Relaxed surfaces of IrCu7Pt12Pd12 (Pm-3m)

Miller indices refer to the conventional cell with roughly a = 7.7 Å. A slab's termination, or an adsorbate's site, needn't be the most stable one. Unless it was free, the lattice is the bulk crystal's, which may come from another functional.

A (111) slab (14 Cu, 2 Ir, 24 Pd and 24 Pt atoms), relaxed in RPBE with the first 32 atoms held:
64
Lattice="11.0958 0 0 5.5479 9.6092 0 0 0 21.1213" pbc="T T F"
Pt 4.187 2.417 5.911
Pt 6.909 2.417 5.911
Pd 9.708 2.448 5.919
Pd 12.484 2.448 5.919
Pt 5.548 4.775 5.911
Cu 8.343 4.817 5.91
Pt 11.096 4.825 5.909
Cu 13.849 4.817 5.91
Pd 6.973 7.183 5.919
Pt 9.727 7.197 5.909
Pt 12.465 7.197 5.909
Pd 15.218 7.183 5.919
Pd 8.362 9.588 5.919
Cu 11.096 9.585 5.91
Pd 13.83 9.588 5.919
Cu 0 0 5.995
Pd 1.391 0.803 8.181
Pt 4.161 0.801 8.176
Pt 6.934 0.801 8.176
Pd 9.705 0.803 8.181
Pt 2.775 3.203 8.176
Ir 5.548 3.203 8.176
Pt 8.321 3.203 8.176
Cu 11.096 3.203 8.176
Pt 4.161 5.605 8.176
Pt 6.934 5.605 8.176
Pd 9.705 5.603 8.17
Pd 12.486 5.603 8.17
Pd 5.548 8.004 8.181
Cu 8.322 8.008 8.176
Pd 11.096 8.012 8.17
Cu 13.87 8.008 8.176
Cu 2.777 1.603 10.44
Pt 5.548 1.606 10.419
Cu 8.319 1.603 10.44
Pt 11.096 1.617 10.384
Pt 4.164 4.002 10.419
Pt 6.931 4.002 10.419
Pd 9.708 4.006 10.426
Pd 12.483 4.006 10.426
Cu 5.548 6.403 10.44
Pd 8.324 6.404 10.426
Pd 13.868 6.404 10.426
Pt 6.949 8.801 10.384
Pd 9.711 8.808 10.426
Pd 12.48 8.808 10.426
Pt 15.243 8.801 10.384
Cu 11.096 6.406 10.485
Ir 0 0 12.638
Cu 5.548 0.014 12.635
Cu 2.786 4.798 12.635
Cu 8.31 4.798 12.635
Pt 2.721 0.007 12.677
Pt 8.375 0.007 12.677
Pt 1.367 2.353 12.677
Pd 4.123 2.38 12.691
Pd 6.973 2.38 12.691
Pt 9.729 2.353 12.677
Pd 5.548 4.849 12.691
Pd 11.096 4.786 12.71
Pt 4.194 7.249 12.677
Pt 6.902 7.249 12.677
Pd 9.693 7.216 12.71
Pd 12.499 7.216 12.71

A (111) slab (14 Cu, 2 Ir, 24 Pd and 24 Pt atoms), relaxed in RPBE with the first 32 atoms held:
64
Lattice="11.0958 0 0 5.5479 9.6092 0 0 0 21.1213" pbc="T T F"
Ir 0 0 5.922
Pt 2.725 0.01 5.913
Pt 8.37 0.01 5.913
Pt 1.371 2.355 5.913
Pd 4.122 2.38 5.917
Pd 6.973 2.38 5.917
Pt 9.725 2.355 5.913
Pd 5.548 4.849 5.917
Pd 11.096 4.789 5.912
Pt 4.193 7.244 5.913
Pt 6.902 7.244 5.913
Pd 9.696 7.215 5.912
Pd 12.496 7.215 5.912
Cu 5.548 0.011 5.969
Cu 2.784 4.799 5.969
Cu 8.312 4.799 5.969
Cu 2.774 1.602 8.181
Pt 5.548 1.602 8.181
Cu 8.322 1.602 8.181
Pt 11.096 1.601 8.18
Pt 4.161 4.004 8.181
Pt 6.934 4.004 8.181
Pd 9.705 3.998 8.181
Pd 12.486 3.998 8.181
Cu 5.548 6.406 8.181
Pd 8.315 6.406 8.181
Cu 11.096 6.406 8.181
Pd 13.877 6.406 8.181
Pt 6.934 8.809 8.18
Pd 9.705 8.815 8.181
Pd 12.486 8.815 8.181
Pt 15.257 8.809 8.18
Pd 1.39 0.803 10.429
Pt 4.159 0.796 10.423
Pt 6.937 0.796 10.423
Pd 9.705 0.803 10.429
Pt 2.769 3.204 10.423
Ir 5.548 3.203 10.415
Pt 8.327 3.204 10.423
Cu 11.096 3.202 10.445
Pt 4.158 5.609 10.423
Pt 6.938 5.609 10.423
Pd 9.705 5.603 10.414
Pd 12.487 5.603 10.414
Pd 5.548 8.004 10.429
Cu 8.321 8.008 10.445
Pd 11.096 8.012 10.414
Cu 13.871 8.008 10.445
Cu 0 0 12.615
Pt 4.187 2.417 12.684
Pt 6.909 2.417 12.684
Pd 9.707 2.448 12.689
Pd 12.485 2.448 12.689
Pt 5.548 4.774 12.684
Cu 8.344 4.818 12.682
Pt 11.096 4.827 12.683
Cu 13.847 4.818 12.682
Pd 6.973 7.182 12.689
Pt 9.728 7.196 12.683
Pt 12.463 7.196 12.683
Pd 15.218 7.182 12.689
Pd 8.363 9.588 12.689
Cu 11.096 9.583 12.682
Pd 13.829 9.588 12.689

A (111) slab with H2O added as an adsorbate (14 Cu, 2 H, 2 Ir, 1 O, 24 Pd and 24 Pt atoms), relaxed in RPBE with the first 32 atoms held:
67
Lattice="11.0958 0 0 5.5479 9.6092 0 0 0 21.1213" pbc="T T F"
Pt 4.187 2.417 5.911
Pt 6.909 2.417 5.911
Pd 9.708 2.448 5.919
Pd 12.484 2.448 5.919
Pt 5.548 4.775 5.911
Cu 8.343 4.817 5.91
Pt 11.096 4.825 5.909
Cu 13.849 4.817 5.91
Pd 6.973 7.183 5.919
Pt 9.727 7.197 5.909
Pt 12.465 7.197 5.909
Pd 15.218 7.183 5.919
Pd 8.362 9.588 5.919
Cu 11.096 9.585 5.91
Pd 13.83 9.588 5.919
Cu 0 0 5.995
Pd 1.391 0.803 8.181
Pt 4.161 0.801 8.176
Pt 6.934 0.801 8.176
Pd 9.705 0.803 8.181
Pt 2.775 3.203 8.176
Ir 5.548 3.203 8.176
Pt 8.321 3.203 8.176
Cu 11.096 3.203 8.176
Pt 4.161 5.605 8.176
Pt 6.934 5.605 8.176
Pd 9.705 5.603 8.17
Pd 12.486 5.603 8.17
Pd 5.548 8.004 8.181
Cu 8.322 8.008 8.176
Pd 11.096 8.012 8.17
Cu 13.87 8.008 8.176
Cu 2.778 1.604 10.435
Pt 5.548 1.606 10.418
Cu 8.318 1.604 10.435
Pt 11.096 1.598 10.413
Pt 4.165 4.002 10.417
Pt 6.931 4.002 10.417
Pd 9.71 4.004 10.42
Pd 12.482 4.004 10.42
Cu 5.548 6.402 10.435
Pd 8.324 6.407 10.42
Pd 13.868 6.407 10.42
Pt 6.936 8.808 10.408
Pd 9.709 8.807 10.42
Pd 12.482 8.807 10.42
Pt 15.256 8.808 10.408
Cu 11.096 6.406 10.481
Cu 5.548 0.01 12.638
Cu 2.783 4.803 12.638
Cu 8.313 4.803 12.638
Pt 2.747 0.013 12.669
Pt 8.349 0.013 12.669
Ir 11.096 0.008 12.734
Pt 1.384 2.375 12.666
Pd 4.129 2.384 12.69
Pd 6.967 2.384 12.69
Pt 9.712 2.375 12.666
Pd 5.548 4.844 12.691
Pd 11.096 4.791 12.71
Pt 4.185 7.225 12.669
Pt 6.91 7.225 12.669
Pd 9.695 7.216 12.71
Pd 12.497 7.216 12.71
O 5.548 9.563 15.023
H 6.322 8.987 15.178
H 15.87 8.987 15.178

A (111) slab with H2O added as an adsorbate (14 Cu, 2 H, 2 Ir, 1 O, 24 Pd and 24 Pt atoms), relaxed in RPBE with the first 32 atoms held:
67
Lattice="11.0958 0 0 5.5479 9.6092 0 0 0 21.1213" pbc="T T F"
Ir 0 0 5.922
Pt 2.725 0.01 5.913
Pt 8.37 0.01 5.913
Pt 1.371 2.355 5.913
Pd 4.122 2.38 5.917
Pd 6.973 2.38 5.917
Pt 9.725 2.355 5.913
Pd 5.548 4.849 5.917
Pd 11.096 4.789 5.912
Pt 4.193 7.244 5.913
Pt 6.902 7.244 5.913
Pd 9.696 7.215 5.912
Pd 12.496 7.215 5.912
Cu 5.548 0.011 5.969
Cu 2.784 4.799 5.969
Cu 8.312 4.799 5.969
Cu 2.774 1.602 8.181
Pt 5.548 1.602 8.181
Cu 8.322 1.602 8.181
Pt 11.096 1.601 8.18
Pt 4.161 4.004 8.181
Pt 6.934 4.004 8.181
Pd 9.705 3.998 8.181
Pd 12.486 3.998 8.181
Cu 5.548 6.406 8.181
Pd 8.315 6.406 8.181
Cu 11.096 6.406 8.181
Pd 13.877 6.406 8.181
Pt 6.934 8.809 8.18
Pd 9.705 8.815 8.181
Pd 12.486 8.815 8.181
Pt 15.257 8.809 8.18
Pd 1.398 0.798 10.438
Pt 4.149 0.786 10.443
Pt 6.938 0.797 10.423
Pd 9.708 0.805 10.425
Pt 2.768 3.202 10.422
Ir 5.55 3.202 10.42
Pt 8.332 3.203 10.422
Cu 11.099 3.201 10.445
Pt 4.161 5.611 10.424
Pt 6.942 5.612 10.419
Pd 9.707 5.601 10.415
Pd 12.493 5.603 10.418
Pd 5.55 8.004 10.426
Pd 11.1 8.014 10.417
Cu 13.874 8.01 10.448
Cu 8.326 8.017 10.458
Cu 11.089 0.002 12.607
Pt 4.202 2.44 12.682
Pt 6.919 2.424 12.69
Pd 9.715 2.448 12.694
Pd 12.49 2.46 12.691
Pt 5.562 4.785 12.691
Cu 8.351 4.819 12.684
Pt 11.103 4.829 12.687
Cu 13.858 4.825 12.685
Pd 6.981 7.185 12.684
Pt 9.739 7.19 12.689
Pt 12.476 7.2 12.69
Pd 15.229 7.19 12.697
Cu 11.115 9.586 12.677
Pd 13.84 9.594 12.695
Pd 2.832 -0.001 12.756
H 8.857 8.551 15.413
O 8.241 9.304 15.356
H 7.367 8.904 15.505

A (111) slab with NH3 added as an adsorbate (14 Cu, 3 H, 2 Ir, 1 N, 24 Pd and 24 Pt atoms), relaxed in RPBE with the first 32 atoms held:
68
Lattice="11.0958 0 0 5.5479 9.6092 0 0 0 21.1213" pbc="T T F"
Pt 4.187 2.417 5.911
Pt 6.909 2.417 5.911
Pd 9.708 2.448 5.919
Pd 12.484 2.448 5.919
Pt 5.548 4.775 5.911
Cu 8.343 4.817 5.91
Pt 11.096 4.825 5.909
Cu 13.849 4.817 5.91
Pd 6.973 7.183 5.919
Pt 9.727 7.197 5.909
Pt 12.465 7.197 5.909
Pd 15.218 7.183 5.919
Pd 8.362 9.588 5.919
Cu 11.096 9.585 5.91
Pd 13.83 9.588 5.919
Cu 0 0 5.995
Pd 1.391 0.803 8.181
Pt 4.161 0.801 8.176
Pt 6.934 0.801 8.176
Pd 9.705 0.803 8.181
Pt 2.775 3.203 8.176
Ir 5.548 3.203 8.176
Pt 8.321 3.203 8.176
Cu 11.096 3.203 8.176
Pt 4.161 5.605 8.176
Pt 6.934 5.605 8.176
Pd 9.705 5.603 8.17
Pd 12.486 5.603 8.17
Pd 5.548 8.004 8.181
Cu 8.322 8.008 8.176
Pd 11.096 8.012 8.17
Cu 13.87 8.008 8.176
Cu 2.776 1.604 10.434
Pt 5.548 1.606 10.417
Cu 8.319 1.603 10.434
Pt 11.096 1.595 10.416
Pt 4.165 4.002 10.417
Pt 6.931 4.002 10.417
Pd 9.711 4.004 10.42
Pd 12.481 4.003 10.422
Cu 5.548 6.403 10.434
Pd 8.322 6.408 10.422
Pd 13.869 6.408 10.42
Pt 6.929 8.812 10.416
Pd 9.708 8.807 10.42
Pd 12.485 8.808 10.422
Pt 15.262 8.812 10.416
Cu 11.096 6.407 10.481
Cu 5.549 0.009 12.639
Cu 2.781 4.8 12.639
Cu 8.314 4.801 12.639
Pt 2.751 0.014 12.666
Pt 8.347 0.013 12.671
Pt 1.385 2.375 12.671
Pd 4.129 2.385 12.689
Pd 6.967 2.384 12.689
Pt 9.709 2.377 12.665
Pd 5.548 4.842 12.69
Pd 11.095 4.791 12.71
Pt 4.183 7.221 12.666
Pt 6.912 7.223 12.671
Pd 9.696 7.216 12.711
Pd 12.496 7.215 12.711
Ir 0 0.001 12.802
N 11.096 0.003 14.928
H 10.979 0.957 15.276
H 15.876 9.035 15.279
H 6.432 9.237 15.279

A (111) slab with NH3 added as an adsorbate (14 Cu, 3 H, 2 Ir, 1 N, 24 Pd and 24 Pt atoms), relaxed in RPBE with the first 32 atoms held:
68
Lattice="11.0958 0 0 5.5479 9.6092 0 0 0 21.1213" pbc="T T F"
Ir 0 0 5.922
Pt 2.725 0.01 5.913
Pt 8.37 0.01 5.913
Pt 1.371 2.355 5.913
Pd 4.122 2.38 5.917
Pd 6.973 2.38 5.917
Pt 9.725 2.355 5.913
Pd 5.548 4.849 5.917
Pd 11.096 4.789 5.912
Pt 4.193 7.244 5.913
Pt 6.902 7.244 5.913
Pd 9.696 7.215 5.912
Pd 12.496 7.215 5.912
Cu 5.548 0.011 5.969
Cu 2.784 4.799 5.969
Cu 8.312 4.799 5.969
Cu 2.774 1.602 8.181
Pt 5.548 1.602 8.181
Cu 8.322 1.602 8.181
Pt 11.096 1.601 8.18
Pt 4.161 4.004 8.181
Pt 6.934 4.004 8.181
Pd 9.705 3.998 8.181
Pd 12.486 3.998 8.181
Cu 5.548 6.406 8.181
Pd 8.315 6.406 8.181
Cu 11.096 6.406 8.181
Pd 13.877 6.406 8.181
Pt 6.934 8.809 8.18
Pd 9.705 8.815 8.181
Pd 12.486 8.815 8.181
Pt 15.257 8.809 8.18
Pd 1.392 0.804 10.422
Pt 4.16 0.807 10.44
Pt 6.939 0.795 10.424
Pd 9.706 0.803 10.428
Pt 2.779 3.199 10.44
Pt 8.322 3.202 10.415
Cu 11.094 3.207 10.44
Pt 4.158 5.612 10.424
Pt 6.934 5.606 10.415
Pd 9.701 5.601 10.42
Pd 12.485 5.599 10.413
Pd 5.549 8.004 10.428
Cu 8.324 8.004 10.44
Pd 11.092 8.013 10.413
Cu 13.869 8.008 10.45
Ir 5.516 3.184 10.476
Cu 0 0 12.62
Pt 6.941 2.43 12.686
Pd 9.712 2.448 12.692
Pd 12.459 2.443 12.675
Pt 5.575 4.796 12.686
Cu 8.352 4.822 12.688
Pt 11.099 4.829 12.694
Cu 13.843 4.835 12.658
Pd 6.976 7.187 12.692
Pt 9.732 7.197 12.694
Pt 12.47 7.199 12.69
Pd 15.225 7.189 12.699
Pd 8.345 9.569 12.675
Cu 11.109 9.57 12.658
Pd 13.839 9.591 12.699
Pt 4.198 2.424 12.811
N 4.056 2.342 14.992
H 4.042 1.374 15.318
H 3.211 2.813 15.318
H 4.872 2.813 15.389
